Relaxed structures: amorphous Hf35Ti29Al20Si16 oxide

A learned potential made each cell by melting and quenching, and DFT then relaxed it at 0 K.

A cell of the glass, with its volume free (Al6Hf12O65Si6Ti10), relaxed in r2SCAN+rVV10:
99
Lattice="10.7147 0 0 0 10.7147 0 0 0 10.7147" pbc="T T T"
O 1.064 4.882 0.026
O 3.892 6.238 0.159
Ti 5.68 2.986 0.302
O 10.521 7.184 0.32
Al 6.872 6.455 0.538
O 10.275 1.165 0.597
Si 9.351 8.204 0.674
Ti 1.555 8.703 0.65
O 7.06 1.877 0.836
Hf 10.057 5.281 0.939
O 1.905 2.237 0.994
O 9.459 3.358 1
O 5.976 4.891 0.992
O 3.669 8.641 1.023
O 1.843 10.419 0.969
O 3.762 3.943 1.128
O 7.98 7.663 1.438
Si 4.485 5.536 1.512
O 5.685 10.082 1.541
O 8.036 10.542 1.57
O 10.167 9.225 1.656
O 5.589 7.01 1.958
O 4.977 1.944 2.106
Al 3.325 2.472 2.09
O 1.598 7.61 2.116
Al 6.478 0.857 2.223
Hf 0.11 2.37 2.211
Al 4.839 8.78 2.397
Si 9.214 10.187 2.614
O 0.3 4.631 2.701
O 8.797 5.693 2.775
O 3.702 5.622 2.968
O 10.045 0.744 3.234
O 2.156 2.475 3.432
Hf 7.253 7.098 3.45
O 3.515 9.144 3.585
O 8.65 9.145 3.74
O 7.107 1.074 3.847
O 9.506 3.151 3.812
Si 9.745 4.786 3.786
O 6 8.671 3.809
Hf 2.148 7.655 3.964
O 6.276 5.599 4.301
Hf 4.434 5.317 4.806
O 0.67 8.751 4.753
O 4.371 0.547 4.885
O 4.621 3.185 4.933
O 1.541 5.979 4.91
Hf 2.897 1.799 5.163
Ti 9.297 1.883 5.234
O 4.002 7.296 5.206
O 1.491 0.448 5.314
O 9.577 5.397 5.256
Hf 4.684 9.24 5.313
Hf 6.053 1.77 5.42
O 7.786 7.458 5.357
Ti 8.049 9.306 5.576
Si 0.405 10.052 5.652
O 9.549 10.641 5.716
O 6.49 10.034 6.016
O 7.871 2.427 6.065
O 10.562 2.42 6.336
O 3.39 4.993 6.577
Ti 8.881 6.544 6.647
Ti 1.368 6.023 6.69
O 3.019 2.324 7.136
O 3.7 9.724 7.116
O 2.219 7.524 7.165
O 8.74 8.634 7.209
O 0.536 9.667 7.244
O 5.601 1.465 7.308
O 10.492 6.566 7.433
Si 2.877 3.873 7.613
O 1.253 4.249 7.569
O 7.765 5.627 7.655
Ti 2.177 9.145 8.033
Al 0.102 2.815 8.062
Hf 4.334 0.697 8.535
Hf 9.555 9.927 8.589
O 10.176 1.147 8.745
O 9.441 3.564 8.933
O 2.396 0.175 8.954
Al 8.053 4.643 9.043
O 3.469 4.209 9.06
O 7.862 0.282 9.398
O 1.353 2.512 9.372
O 5.112 9.836 9.518
O 2.49 8.199 9.627
O 6.99 3.377 9.662
O 0.386 9.602 9.84
O 8.647 8.752 10.043
O 4.529 1.981 10.063
Hf 8.696 2.032 10.203
O 6.158 7.689 10.19
Ti 4.224 7.92 10.249
Ti 1.104 0.738 10.258
Ti 2.325 3.729 10.425
O 8.29 5.648 10.496
Hf 6.814 9.685 10.581

A cell of the glass, with its volume free (Al8Hf12O66Si5Ti10), relaxed in r2SCAN+rVV10:
101
Lattice="10.5625 0 0 0 10.5625 0 0 0 10.5625" pbc="T T T"
O 9.736 1.941 0.054
Hf 0.33 0.241 0.445
Hf 6.312 3.681 0.353
O 1.951 1.748 0.587
O 2.345 9.709 0.667
O 4.505 0.269 0.828
Ti 6.328 0.322 0.774
O 3.611 4.779 0.78
Hf 10.343 7.263 0.783
O 1.787 6.818 1.14
O 6.337 5.548 1.163
O 8.159 3.916 1.394
Hf 4.626 6.502 1.427
O 10.248 5.317 1.552
O 10.303 9.087 1.604
O 5.568 2.525 1.746
Hf 1.789 4.837 1.754
O 8.507 7.225 1.77
O 7.34 9.996 2.044
O 0.151 0.804 2.396
Ti 8.211 5.479 2.45
Hf 3.539 9.914 2.416
O 4.686 8.245 2.603
O 2.859 1.244 3.028
Al 4.433 2.156 3.076
Ti 7.721 8.589 3.092
O 0.52 3.667 3.241
O 3.175 3.745 3.221
Al 0.086 9.74 3.216
O 1.872 9.225 3.35
O 5.048 0.394 3.46
O 6.997 6.595 3.511
O 4.207 6.074 3.554
Hf 1.134 1.831 3.857
O 1.707 5.643 3.98
O 9.437 5.62 3.97
O 9.048 9.392 4.009
O 7.477 4.144 4.321
Si 3.243 5.001 4.268
Al 5.034 7.622 4.322
Si 0.243 4.864 4.373
O 6.403 8.878 4.417
O 5.16 2.733 4.577
O 0.41 0.108 4.769
Al 5.992 10.528 4.877
O 0.518 7.816 5.046
O 7.398 1.075 5.141
Al 1.984 8.788 5.057
O 9.904 2.261 5.218
Ti 7.359 5.859 5.248
O 3.667 8.29 5.301
Ti 6.678 2.914 5.407
Ti 9.347 0.57 5.603
O 2.018 2.296 5.625
O 5.699 6.586 5.62
O 8.399 7.302 5.692
O 0.33 4.501 5.934
O 3.547 4.718 5.851
Si 9.827 7.914 6.027
O 5.174 10.417 6.444
Al 3.29 3.025 6.55
O 6.418 4.575 6.525
O 2.049 9.73 6.548
O 9.672 9.412 6.665
Ti 0.444 2.886 6.913
O 4.869 2.537 7.057
O 10.143 1.115 7.306
Ti 3.835 9.116 7.283
O 7.488 2.671 7.405
Hf 4.841 5.804 7.396
O 10.341 7.18 7.448
O 8.381 5.385 7.542
O 4.878 7.721 7.747
O 7.493 0.177 7.892
O 2.14 3.089 7.942
Si 7.285 4.228 8.014
Hf 5.614 1.059 8.102
Hf 0.726 9.472 8.104
O 10.12 3.337 8.435
Si 9.122 6.581 8.365
O 2.501 8.427 8.496
O 3.324 5.283 8.584
O 8.099 7.744 8.729
O 4.081 10.505 8.665
Hf 8.773 1.643 8.807
O 5.949 4.777 8.876
Al 7.875 9.409 8.995
O 1.429 0.394 9.185
O 7.981 3.742 9.503
O 9.402 10.234 9.507
Ti 2.901 3.871 9.555
O 4.167 2.468 9.695
O 9.698 5.98 9.754
O 0.589 8.343 9.865
O 6.794 1.652 10.004
O 6.554 9.643 10.118
Ti 3.084 0.844 10.163
Al 2.443 8.118 10.272
Hf 9.765 3.983 10.526
O 1.264 4.133 10.507
O 4.082 7.568 10.535

A cell of the glass, with its volume free (Al6Hf12O65Si6Ti10), relaxed in r2SCAN+rVV10:
99
Lattice="10.7528 0 0 0 10.7528 0 0 0 10.7528" pbc="T T T"
O 2.406 3.553 0.01
Al 5.184 1.313 0.151
Hf 0.423 8.532 0.26
O 7.823 3.939 0.355
O 2.394 7.992 0.66
O 4.131 5.232 0.795
O 4.578 10.396 0.802
O 7.528 0.362 0.921
Al 9.426 3.836 1.026
O 1.054 1.658 1.198
O 5.998 6.902 1.208
Al 7.338 7.993 1.679
O 5.347 1.714 1.915
Si 5.139 5.734 1.949
O 9.347 2.395 1.999
O 10.2 4.969 2.068
O 0.087 7.543 2.052
O 1.201 9.684 2.17
O 8.324 6.739 2.276
O 8.891 9.387 2.351
Si 7.704 10.511 2.381
Ti 4.354 0.117 2.639
Al 1.271 0.659 2.555
O 5.933 4.516 2.649
Si 9.805 6.377 2.684
Hf 2.493 7.825 2.655
O 6.515 9.381 2.668
O 4.088 6.326 3.069
O 4.014 9.026 3.119
O 2.871 0.953 3.194
Hf 6.434 2.745 3.354
O 7.769 0.899 3.521
O 10.62 0.48 3.635
O 1.758 6.189 3.633
Hf 10.444 9.179 3.623
Ti 9.475 2.075 3.693
O 5.137 0.338 4.267
O 3.26 3.337 4.305
O 8.156 3.344 4.283
O 10.002 6.844 4.255
O 0.154 3.004 4.352
Ti 3.108 5.093 4.405
O 1.477 8.482 4.498
Ti 5.522 8.927 4.472
O 6.479 7.466 4.72
Al 0.79 6.662 5.112
O 5.789 2.737 5.18
Hf 3.817 1.638 5.333
O 9.514 9.478 5.386
O 1.275 5.011 5.656
O 4.161 8.763 5.734
O 2.392 0.339 5.797
Si 0.344 3.691 5.796
O 3.914 5.656 5.871
O 6.625 9.665 5.983
O 8.438 1.428 6.324
Hf 7.628 3.369 6.325
Al 7.094 6.86 6.285
Ti 8.305 10.375 6.34
O 6.682 5.165 6.362
Hf 2.15 9.284 6.398
O 9.634 4.052 6.478
O 0.798 7.526 6.677
O 4.924 0.513 6.948
O 0.841 2.696 6.966
O 8.693 7.126 6.996
O 3.77 2.836 7.1
Hf 4.82 4.711 7.36
Ti 5.204 9.299 7.351
O 5.954 7.496 7.538
O 0.512 9.865 7.612
Ti 10.042 8.088 7.66
O 6.084 3.101 7.782
O 3.406 9.295 8.03
O 8.653 9.615 7.991
Ti 4.794 1.719 8.229
Hf 10.148 2.889 8.356
O 8.31 3.639 8.438
O 9.354 1.164 8.947
O 3.598 4.977 8.895
O 6.031 9.606 8.998
Ti 0.189 0.07 9.126
O 6.222 5.339 9.196
O 1.082 1.733 9.297
O 10.515 7.609 9.359
O 3.92 0.846 9.588
O 6.519 1.4 9.625
Ti 6.891 3.649 9.627
Hf 6.206 7.356 9.645
Hf 7.848 10.474 9.806
O 4.394 7.694 9.908
Hf 3.524 9.44 10.107
O 1.571 9.95 10.085
O 4.943 3.117 10.244
Si 3.766 4.283 10.33
O 10.551 3.521 10.393
O 9.872 10.021 10.458
Si 1.162 2.585 10.692
O 7.576 8.498 10.714

A cell of the glass, with its volume free (Al8Hf12O66Si5Ti10), relaxed in r2SCAN+rVV10:
101
Lattice="10.4672 0 0 0 10.4672 0 0 0 10.4672" pbc="T T T"
O 4.94 1.459 0.222
O 1.425 8.344 0.241
Al 3.205 0.744 0.347
O 10.319 1.937 0.334
O 3.108 6.505 0.327
Si 0.501 9.675 0.394
Ti 4.412 7.778 0.721
Hf 8.39 2.549 0.802
Ti 2.997 4.246 0.823
O 4.062 9.624 0.769
Ti 6.302 4.883 0.859
O 2.606 2.437 0.987
O 1.595 0.269 1.071
O 10.461 6.151 1.084
Hf 5.993 0.045 1.263
Ti 1.667 7.051 1.44
O 9.771 9.383 1.407
O 6.109 8.549 1.689
O 7.849 0.797 1.832
Ti 0.813 2.084 1.81
O 5.186 6.214 1.82
O 6.803 3.376 1.996
O 7.677 5.923 2.046
O 9.806 3.51 2.096
Al 9.337 5.224 2.173
O 2.224 5.26 2.275
O 3.295 7.687 2.506
O 4.329 3.98 2.651
Al 9.122 10.355 2.65
O 5.485 0.994 2.98
O 0.997 8.002 3.076
O 10.363 1.045 3.206
Hf 6.53 7.284 3.168
Ti 3.758 5.629 3.305
Al 5.619 2.884 3.364
O 1.722 2.821 3.529
O 9.821 5.733 3.766
Si 2.422 8.345 3.919
O 8.62 9.217 3.902
O 3.262 9.759 4.039
O 5.336 6.155 4.424
Hf 9.922 7.667 4.515
O 5.86 9.055 4.477
Ti 4.79 0.16 4.61
O 4.327 2.192 4.565
Si 2.916 2.977 4.645
O 9.13 3.141 4.684
O 6.498 3.764 4.75
O 2.906 6.944 4.67
O 7.708 6.967 4.804
Ti 0.205 2.112 4.875
O 3.293 4.545 5.005
Al 9.737 4.778 5.309
O 1.297 8.627 5.313
O 6.822 0.839 5.432
Al 6.74 5.481 5.493
O 2.125 2.014 5.744
Hf 7.488 9.404 5.783
O 9.852 1.053 6.024
O 0.596 3.847 6.016
O 10.424 6.32 5.989
Hf 7.649 2.601 6.06
O 8.218 4.845 6.334
Hf 3.879 6.326 6.318
O 9.255 8.468 6.323
O 4.132 0.243 6.513
Si 1.736 8.781 6.908
O 5.787 6.066 6.977
O 3.32 8.283 7.063
O 1.408 10.325 7.22
O 6.26 8.623 7.259
Ti 2.703 1.234 7.394
O 6.403 3.487 7.535
Ti 9.808 7.109 7.496
O 2.794 5.533 7.629
O 8.193 10.355 7.588
O 8.88 2.799 7.765
Hf 1.518 4.072 7.815
O 3.469 2.924 7.957
O 0.9 7.884 7.96
O 5.918 0.955 8.21
Hf 9.97 1.01 8.154
Hf 4.726 9.568 8.245
O 1.155 2.128 8.267
O 8.148 6.778 8.283
O 10.282 5.285 8.389
Al 6.37 7.088 8.408
Hf 7.979 4.551 8.506
Si 7.275 0.286 8.847
O 3.279 0.354 9.033
Hf 5.198 2.743 9.005
O 4.931 7.788 9.323
O 10.439 10.044 9.41
O 8.281 1.207 9.667
O 6.56 5.767 9.729
O 6.542 9.694 9.802
O 6.902 3.352 10.006
O 1.602 4.371 10.001
Al 0.042 5.129 10.135
O 4.573 4.205 10.431
O 8.947 4.419 10.374

A cell of the glass, with its volume free (Al6Hf12O65Si6Ti10), relaxed in r2SCAN+rVV10:
99
Lattice="10.5494 0 0 0 10.5494 0 0 0 10.5494" pbc="T T T"
O 1.097 7.167 0.046
O 3.956 9.619 0.133
O 8.898 5.141 0.343
Al 5.063 6.364 0.263
O 6.01 7.991 0.257
Ti 4.557 2.338 0.764
O 7.007 10.351 0.817
Ti 8.687 0.017 1.019
Hf 7.99 6.765 0.962
O 8.678 2.123 1.095
O 9.309 8.731 1.08
O 2.814 3.03 1.235
O 1.299 5.045 1.234
O 3.629 5.854 1.239
Ti 5.309 9.553 1.228
O 6.295 5.756 1.455
O 4.985 0.948 1.916
Ti 0.806 6.654 2.015
O 4.913 3.565 2.335
O 9.599 6.594 2.43
O 4.796 8.45 2.582
O 0.92 8.498 2.642
O 1.27 0.853 2.662
Si 8.356 2.6 2.676
O 7.898 4.115 2.742
Hf 2.877 4.52 2.7
O 7.348 7.875 2.799
Al 6.267 4.717 2.917
O 8.93 10.385 2.956
Hf 9.407 8.489 3.307
O 1.249 3.626 3.388
O 7.285 1.661 3.468
O 9.734 2.224 3.486
O 1.794 6.151 3.489
Al 1.439 9.914 3.546
Si 0.863 2.12 3.592
Si 5.89 7.749 3.575
Hf 5.275 2.001 3.805
O 5.62 6.151 3.949
O 3.264 2.063 4.174
O 5.907 3.787 4.573
O 0.043 9.603 4.736
O 3.354 4.766 4.767
O 5.77 8.572 4.94
O 2.571 9.887 4.921
Hf 9.249 0.775 5.058
O 0.83 1.536 5.143
O 8.518 8.107 5.112
Al 4.985 5.067 5.332
Ti 1.772 5.651 5.414
O 0.309 6.959 5.544
O 5.156 1.163 5.621
O 2.85 7.215 5.849
Hf 2.772 1.147 5.89
O 8.756 2.526 5.934
Al 7.102 8.85 5.941
O 7.607 10.51 6.087
O 0.621 4.255 6.242
O 8.67 5.384 6.276
Hf 1.398 8.614 6.275
Ti 9.182 7.08 6.518
O 5.172 5.724 6.941
O 9.791 0.227 7.038
Ti 9.292 3.836 6.981
Si 5.272 1.67 7.164
O 4.725 3.193 7.236
O 7.412 7.65 7.2
O 2.413 5.331 7.319
O 1.767 10.44 7.269
O 1.716 2.428 7.645
O 4.12 0.63 7.671
Ti 3.77 6.897 7.664
O 10.261 8.107 7.725
Si 1.46 4.08 7.804
O 6.669 1.759 7.941
Ti 8.106 0.541 7.951
O 2.33 8.136 8.066
O 4.826 8.372 8.186
Hf 0.447 0.915 8.534
O 9.242 2.079 8.5
O 7.975 4.12 8.471
Hf 6.022 4.298 8.454
O 10.537 4.363 8.558
O 7.052 9.783 8.663
Ti 6.72 8.016 8.914
Hf 3.237 9.779 8.853
O 6.194 6.039 9.402
O 2.266 4.143 9.476
O 3.693 6.357 9.454
O 8.431 7.566 9.648
Hf 10.361 8.498 9.747
O 1.288 9.96 9.671
O 9.37 10.457 9.694
O 3.262 1.6 9.975
Hf 9.325 3.498 10.032
O 5.527 3.307 10.148
O 0.598 2.276 10.259
Si 2.141 2.731 10.333
Al 2.331 5.771 10.459

A cell of the glass, with its volume free (Al8Hf12O66Si5Ti10), relaxed in r2SCAN+rVV10:
101
Lattice="10.6036 0 0 0 10.6036 0 0 0 10.6036" pbc="T T T"
O 6.792 1.796 0.061
O 3.791 5.959 0.183
Si 3.667 4.387 0.288
Hf 10.581 3.35 0.609
O 8.555 3.855 0.616
O 5.726 10.221 0.594
O 1.072 1.272 0.735
O 2.315 3.417 0.692
Hf 10.398 7.036 0.707
O 1.762 7.27 0.685
O 9.89 9.166 0.71
Si 2.624 1.754 0.812
O 6.433 7.87 0.876
Al 7.519 6.583 1.28
O 4.731 3.808 1.418
O 3.587 8.73 1.361
Hf 6.835 3.327 1.548
Al 7.021 0.435 1.553
O 0.169 5.195 1.586
O 8.781 0.769 1.836
O 6.591 5.303 1.954
O 8.805 7.266 2.196
Ti 5.246 8.806 2.163
O 3.248 1.466 2.261
O 6.061 1.615 2.556
O 0.535 8.103 2.624
O 0.079 2.87 2.684
O 2.733 5.441 2.652
Hf 2.395 7.497 2.702
Hf 9.38 9.185 2.736
O 7.196 9.597 2.768
O 4.764 7.256 2.992
Hf 4.79 5.229 3.13
O 8.016 3.264 3.241
Ti 9.395 1.687 3.41
Hf 0.936 4.671 3.418
Ti 4.394 1.429 3.623
O 4.971 10.088 3.592
O 10.401 0.168 3.727
O 4.437 3.238 4.244
O 9.728 5.261 4.253
O 8.057 0.735 4.522
Ti 7.916 4.65 4.534
O 6.293 5.252 4.45
O 1.349 6.362 4.511
Al 6.583 10.322 4.475
O 2.782 8.416 4.598
O 2.835 0.804 4.724
O 9.592 8.624 4.687
O 1.893 3.557 4.876
O 3.892 5.682 5.004
O 10.084 2.023 5.351
O 5.541 0.935 5.533
Hf 10.18 6.834 5.506
Al 2.452 9.864 5.463
O 7.226 9.301 5.799
Hf 9.418 10.441 5.757
Hf 1.478 1.903 5.852
Ti 3.775 4.069 5.901
O 8.148 6.699 5.896
Ti 2.816 6.886 5.933
O 7.94 3.594 5.963
O 0.893 10.411 6.217
O 1.183 7.586 6.661
Si 7.81 8.065 6.693
O 3.332 2.297 6.84
Ti 4.643 1.005 7.041
Ti 9.235 2.89 6.954
O 2.511 5.177 7.024
O 10.18 5.243 6.979
O 4.013 7.722 7.004
O 3.446 10.086 6.971
O 5.173 4.218 7.075
O 9.322 8.734 7.134
O 8.707 1.151 7.407
O 0.615 2.862 7.477
Ti 0.926 4.634 7.921
O 7.024 7.839 8.057
Hf 0.558 8.685 8.228
Si 3.969 8.907 8.171
O 5.612 2.051 8.462
O 5.168 10.224 8.543
O 8.406 3.351 8.571
Si 5.319 3.723 8.605
O 2.521 8.669 8.999
O 0.371 10.485 9.037
Al 8.109 1.54 9.174
O 10.6 7.276 9.32
O 3.899 3.806 9.382
O 4.728 8.077 9.449
O 0.382 4.512 9.638
O 6.355 4.468 9.591
O 7.946 10.379 9.638
Al 8.095 4.693 9.693
Hf 6.633 8.823 9.708
Al 5.273 0.902 9.97
O 9.581 1.861 10.129
O 3.602 1.231 10.28
O 8.406 6.294 10.373
Al 3.269 7.646 10.453
Ti 10.263 0.22 10.573
